Relaxed structures from a DFT study of P on Hf's site in HfO2 (P21/c)

They can include metastable forms, forms that only their symmetry keeps from distorting, and reference structures, such as a clean host or a free molecule. Many lattices were held, and may come from another functional. Learned potentials proposed many of the starting structures, and made any amorphous part.

A supercell with the defect (31 Hf, 64 O and 1 P atoms, charge +1), relaxed in HSE06:
96
Lattice="1.7293 0 -10.4475 9.3624 0 5.2101 -5.1136 -10.3633 0.0068" pbc="T T T"
O -1.338 -8.9 -9.691
O 2.281 -0.635 -9.723
Hf 0.405 -2.336 -9.211
P -1.801 -10.183 -8.94
O -0.807 -6.124 -8.63
O 1.01 -9.03 -7.961
O 1.054 -3.938 -7.945
O 1.54 -6.522 -7.746
O 1.324 -1.502 -7.52
O -1.874 -9.681 -7.436
O 3.406 -4.243 -7.062
Hf -0.05 -5.427 -6.755
Hf 5.081 -5.38 -6.747
Hf 5.185 -0.254 -6.693
Hf 2.188 -7.949 -6.304
Hf 2.166 -2.836 -6.256
Hf 7.409 -2.793 -6.275
O -1.232 -6.978 -6.087
O 3.829 -6.797 -6.018
O 3.902 -1.663 -6.028
O 5.586 -8.861 -5.566
O 0.609 -9.128 -5.365
O 5.815 -3.883 -5.368
O 0.625 -3.959 -5.321
O 1.045 -6.467 -5.114
O 6.23 -6.402 -5.137
O 6.254 -1.253 -5.112
O 1.082 -1.289 -4.975
O -2.12 -8.807 -4.619
O 2.908 -8.64 -4.446
O 2.968 -3.495 -4.408
O 8.108 -3.441 -4.392
Hf -0.512 -7.595 -4.183
Hf 4.67 -7.6 -4.149
Hf -0.49 -2.359 -4.078
Hf 4.659 -2.378 -4.139
Hf -3.345 -10.154 -3.697
Hf 1.756 -10.126 -3.681
Hf 1.752 -5 -3.715
Hf 6.877 -4.967 -3.722
O -1.675 -6.132 -3.372
O 3.464 -6.078 -3.408
O 3.461 -0.916 -3.388
O 8.531 -0.872 -3.376
O 0.164 -9.02 -2.756
O 5.324 -3.851 -2.753
O 0.215 -3.865 -2.722
O 5.089 -8.903 -2.612
O 0.659 -6.508 -2.492
O 5.821 -6.478 -2.542
O 5.774 -1.339 -2.505
O 0.63 -1.31 -2.309
O -2.58 -9.425 -1.868
O 2.43 -9.504 -1.789
O 2.531 -4.315 -1.833
O 7.635 -4.308 -1.828
Hf 4.242 -5.424 -1.579
Hf 4.219 -0.21 -1.551
Hf -0.883 -5.404 -1.509
Hf 9.324 -0.192 -1.523
Hf 6.339 -8.011 -1.169
Hf 1.322 -7.982 -1.109
Hf 1.415 -2.86 -1.124
Hf 6.48 -2.799 -1.103
O 3.031 -6.882 -0.805
O 3.072 -1.713 -0.796
O -2.105 -6.899 -0.731
O 8.131 -1.698 -0.741
O -0.247 -9.087 -0.123
O 4.866 -9.117 -0.088
O 4.888 -3.937 -0.132
O -0.17 -3.814 -0.092
O 5.375 -6.473 0.058
O 0.216 -6.389 0.123
O 5.374 -1.258 0.113
O 2.046 -8.617 0.801
O 7.187 -3.49 0.797
O 2.111 -3.406 0.806
Hf 3.893 -2.459 1.037
Hf -1.275 -7.521 1.09
Hf 3.767 -7.543 1.054
Hf 0.877 -10.124 1.498
Hf 6.024 -4.989 1.513
Hf 0.916 -4.92 1.537
O 2.809 -0.761 1.719
O 2.622 -6.026 1.806
O 7.703 -0.849 1.839
O 4.462 -9.021 2.431
O 4.508 -3.854 2.487
O 4.913 -6.514 2.692
O 4.943 -1.347 2.764
O 1.576 -9.465 3.376
O 6.808 -4.28 3.401
Hf 8.428 -0.071 3.678
Hf 5.517 -7.974 4.063
O 7.485 -1.647 4.547

A supercell with the defect (31 Hf, 64 O and 1 P atoms, charge +1), relaxed in PBEsol:
96
Lattice="1.7293 0 -10.4475 9.3624 0 5.2101 -5.1136 -10.3633 0.0068" pbc="T T T"
O 2.269 -0.647 -9.759
O -1.354 -8.875 -9.682
Hf 0.419 -2.33 -9.218
P -1.82 -10.181 -8.942
O -0.8 -6.11 -8.641
O 1.001 -9.025 -7.948
O 1.044 -3.929 -7.932
O 1.552 -6.52 -7.753
O 1.355 -1.489 -7.538
O -1.879 -9.687 -7.415
O 3.399 -4.259 -7.045
Hf -0.044 -5.43 -6.751
Hf 5.089 -5.384 -6.746
Hf 5.188 -0.255 -6.694
Hf 2.182 -7.954 -6.304
Hf 2.162 -2.839 -6.257
Hf 7.404 -2.796 -6.276
O -1.219 -6.994 -6.102
O 3.839 -6.813 -6.035
O 3.907 -1.676 -6.04
O 5.577 -8.864 -5.56
O 0.602 -9.13 -5.351
O 5.805 -3.884 -5.357
O 0.61 -3.956 -5.31
O 1.057 -6.461 -5.12
O 6.242 -6.401 -5.145
O 6.267 -1.253 -5.119
O 1.09 -1.282 -4.993
O -2.124 -8.792 -4.602
O 2.901 -8.621 -4.428
O 2.957 -3.477 -4.389
O 8.102 -3.427 -4.375
Hf -0.501 -7.588 -4.178
Hf 4.677 -7.592 -4.147
Hf -0.481 -2.356 -4.077
Hf 4.667 -2.373 -4.139
Hf -3.35 -10.151 -3.695
Hf 1.754 -10.122 -3.681
Hf 1.746 -4.992 -3.713
Hf 6.873 -4.96 -3.722
O -1.668 -6.117 -3.386
O 3.473 -6.06 -3.423
O 3.471 -0.9 -3.401
O 8.546 -0.858 -3.393
O 0.158 -9.018 -2.743
O 0.203 -3.863 -2.711
O 5.314 -3.849 -2.741
O 5.092 -8.914 -2.618
O 0.668 -6.513 -2.502
O 5.83 -6.485 -2.55
O 5.786 -1.341 -2.513
O 0.641 -1.313 -2.328
O 2.43 -9.52 -1.773
O -2.587 -9.441 -1.848
O 2.521 -4.33 -1.813
O 7.623 -4.327 -1.809
Hf 4.25 -5.429 -1.576
Hf -0.877 -5.408 -1.507
Hf 4.228 -0.214 -1.548
Hf 9.335 -0.199 -1.521
Hf 6.342 -8.017 -1.17
Hf 1.316 -7.987 -1.108
Hf 1.407 -2.861 -1.118
Hf 6.472 -2.803 -1.102
O 3.038 -6.898 -0.822
O 3.077 -1.725 -0.807
O 8.141 -1.716 -0.759
O -2.098 -6.909 -0.743
O -0.258 -9.09 -0.113
O 4.86 -9.116 -0.084
O 4.877 -3.941 -0.122
O -0.182 -3.824 -0.083
O 5.386 -6.468 0.051
O 0.229 -6.392 0.117
O 5.382 -1.254 0.103
O 2.039 -8.6 0.817
O 7.176 -3.469 0.816
O 2.096 -3.382 0.828
Hf 3.896 -2.452 1.043
Hf -1.271 -7.519 1.091
Hf 3.776 -7.537 1.053
Hf 0.872 -10.12 1.499
Hf 6.017 -4.983 1.513
Hf 0.909 -4.918 1.538
O 2.811 -0.755 1.711
O 2.633 -6.006 1.788
O 7.715 -0.829 1.819
O 4.455 -9.018 2.436
O 4.498 -3.849 2.502
O 4.921 -6.514 2.683
O 4.948 -1.347 2.75
O 1.568 -9.486 3.394
O 6.798 -4.297 3.416
Hf 8.437 -0.078 3.681
Hf 5.513 -7.978 4.063
O 7.488 -1.669 4.524

A supercell with the defect (31 Hf, 64 O and 1 P atoms, charge +1), relaxed in RPBE:
96
Lattice="1.7293 0 -10.4475 9.3624 0 5.2101 -5.1136 -10.3633 0.0068" pbc="T T T"
O 2.285 -0.659 -9.794
O -1.384 -8.847 -9.653
Hf 0.432 -2.332 -9.221
P -1.828 -10.181 -8.948
O -0.785 -6.087 -8.667
O 0.988 -9.016 -7.938
O 1.028 -3.924 -7.92
O 1.569 -6.517 -7.759
O 1.389 -1.474 -7.556
O -1.895 -9.716 -7.408
O 3.381 -4.283 -7.012
Hf -0.045 -5.427 -6.748
Hf 5.095 -5.375 -6.747
Hf 5.186 -0.251 -6.698
Hf 2.181 -7.952 -6.303
Hf 2.157 -2.831 -6.255
Hf 7.409 -2.79 -6.272
O -1.191 -7.036 -6.14
O 3.859 -6.839 -6.072
O 3.919 -1.693 -6.063
O 5.568 -8.875 -5.542
O 0.589 -9.137 -5.342
O 0.591 -3.955 -5.299
O 5.791 -3.885 -5.349
O 1.069 -6.455 -5.125
O 6.258 -6.4 -5.15
O 6.282 -1.251 -5.124
O 1.103 -1.281 -5.003
O -2.133 -8.782 -4.585
O 2.875 -8.584 -4.393
O 2.934 -3.449 -4.357
O 8.086 -3.403 -4.343
Hf -0.497 -7.595 -4.178
Hf 4.676 -7.594 -4.145
Hf -0.479 -2.361 -4.079
Hf 4.667 -2.377 -4.139
Hf -3.354 -10.156 -3.688
Hf 1.755 -10.127 -3.678
Hf 1.743 -4.993 -3.706
Hf 6.873 -4.961 -3.72
O 3.494 -6.024 -3.453
O -1.649 -6.095 -3.417
O 3.488 -0.878 -3.423
O 8.576 -0.825 -3.431
O 0.147 -9.015 -2.733
O 0.186 -3.856 -2.699
O 5.298 -3.846 -2.732
O 5.091 -8.923 -2.627
O 5.841 -6.494 -2.555
O 0.681 -6.517 -2.507
O 5.802 -1.345 -2.52
O 0.658 -1.308 -2.332
O -2.598 -9.459 -1.822
O 2.492 -4.359 -1.766
O 7.595 -4.364 -1.77
O 2.411 -9.555 -1.736
Hf 4.251 -5.424 -1.574
Hf -0.873 -5.403 -1.504
Hf 4.232 -0.212 -1.546
Hf 9.343 -0.198 -1.527
Hf 6.351 -8.021 -1.176
Hf 1.316 -7.986 -1.104
Hf 1.398 -2.849 -1.104
Hf 6.469 -2.799 -1.099
O 3.062 -6.932 -0.854
O -2.082 -6.927 -0.765
O 3.099 -1.756 -0.835
O 8.167 -1.751 -0.795
O -0.272 -9.095 -0.104
O 4.849 -9.12 -0.081
O 4.859 -3.95 -0.113
O -0.199 -3.833 -0.073
O 5.407 -6.468 0.045
O 0.247 -6.393 0.112
O 5.396 -1.253 0.1
O 2.015 -8.565 0.859
O 7.152 -3.437 0.85
O 2.057 -3.326 0.875
Hf 3.892 -2.457 1.049
Hf -1.27 -7.522 1.091
Hf 3.779 -7.54 1.051
Hf 0.873 -10.125 1.505
Hf 6.015 -4.989 1.514
Hf 0.909 -4.921 1.543
O 2.664 -5.962 1.747
O 2.827 -0.728 1.678
O 7.738 -0.801 1.791
O 4.441 -9.014 2.444
O 4.486 -3.844 2.513
O 4.936 -6.517 2.677
O 4.958 -1.349 2.741
O 1.54 -9.531 3.439
O 6.778 -4.325 3.447
Hf 8.44 -0.078 3.69
Hf 5.512 -7.976 4.069
O 7.51 -1.702 4.494

A supercell with the defect (31 Hf, 64 O and 1 P atoms, charge +1), relaxed in r2SCAN:
96
Lattice="1.7293 0 -10.4475 9.3624 0 5.2101 -5.1136 -10.3633 0.0068" pbc="T T T"
O -1.35 -8.888 -9.681
O 2.286 -0.641 -9.745
Hf 0.418 -2.334 -9.216
P -1.806 -10.183 -8.946
O -0.801 -6.114 -8.642
O 1 -9.026 -7.953
O 1.043 -3.934 -7.936
O 1.551 -6.52 -7.751
O 1.348 -1.492 -7.532
O -1.884 -9.691 -7.436
O 3.397 -4.258 -7.043
Hf -0.047 -5.427 -6.751
Hf 5.088 -5.378 -6.747
Hf 5.185 -0.251 -6.696
Hf 2.184 -7.95 -6.305
Hf 2.162 -2.835 -6.255
Hf 7.407 -2.791 -6.273
O -1.22 -6.997 -6.105
O 3.84 -6.811 -6.036
O 3.906 -1.672 -6.041
O 5.58 -8.866 -5.556
O 0.601 -9.13 -5.357
O 5.804 -3.883 -5.359
O 0.61 -3.957 -5.313
O 1.055 -6.464 -5.118
O 6.242 -6.401 -5.142
O 6.265 -1.253 -5.117
O 1.09 -1.288 -4.983
O -2.123 -8.802 -4.609
O 2.898 -8.623 -4.429
O 2.956 -3.48 -4.39
O 8.101 -3.429 -4.375
Hf -0.505 -7.596 -4.181
Hf 4.672 -7.597 -4.148
Hf -0.485 -2.362 -4.077
Hf 4.664 -2.379 -4.138
Hf -3.35 -10.156 -3.693
Hf 1.755 -10.127 -3.681
Hf 1.748 -4.998 -3.712
Hf 6.875 -4.965 -3.721
O -1.667 -6.121 -3.387
O 3.473 -6.061 -3.423
O 3.47 -0.905 -3.399
O 8.546 -0.857 -3.395
O 0.156 -9.02 -2.748
O 0.203 -3.863 -2.712
O 5.313 -3.85 -2.744
O 5.084 -8.911 -2.617
O 0.669 -6.511 -2.498
O 5.829 -6.484 -2.547
O 5.786 -1.34 -2.511
O 0.642 -1.309 -2.317
O -2.585 -9.436 -1.852
O 2.425 -9.52 -1.772
O 2.518 -4.328 -1.809
O 7.621 -4.327 -1.808
Hf 4.247 -5.424 -1.575
Hf -0.878 -5.402 -1.507
Hf 4.226 -0.21 -1.549
Hf 9.33 -0.195 -1.523
Hf 6.344 -8.018 -1.174
Hf 1.319 -7.982 -1.108
Hf 1.409 -2.855 -1.116
Hf 6.473 -2.799 -1.102
O 3.041 -6.899 -0.822
O 3.079 -1.723 -0.806
O 8.142 -1.716 -0.76
O -2.097 -6.908 -0.743
O -0.258 -9.089 -0.116
O 4.859 -9.119 -0.085
O 4.875 -3.941 -0.124
O -0.182 -3.819 -0.084
O 5.387 -6.472 0.054
O 0.228 -6.391 0.118
O 5.384 -1.257 0.108
O 2.037 -8.601 0.819
O 7.175 -3.474 0.815
O 2.094 -3.38 0.832
Hf 3.893 -2.455 1.044
Hf -1.273 -7.523 1.089
Hf 3.774 -7.543 1.054
Hf 0.876 -10.125 1.5
Hf 6.018 -4.99 1.513
Hf 0.911 -4.922 1.539
O 2.812 -0.748 1.704
O 2.635 -6.007 1.787
O 7.715 -0.834 1.822
O 4.454 -9.019 2.436
O 4.497 -3.851 2.497
O 4.923 -6.515 2.687
O 4.949 -1.346 2.754
O 1.567 -9.485 3.395
O 6.798 -4.294 3.417
Hf 8.435 -0.073 3.684
Hf 5.516 -7.974 4.066
O 7.491 -1.665 4.528
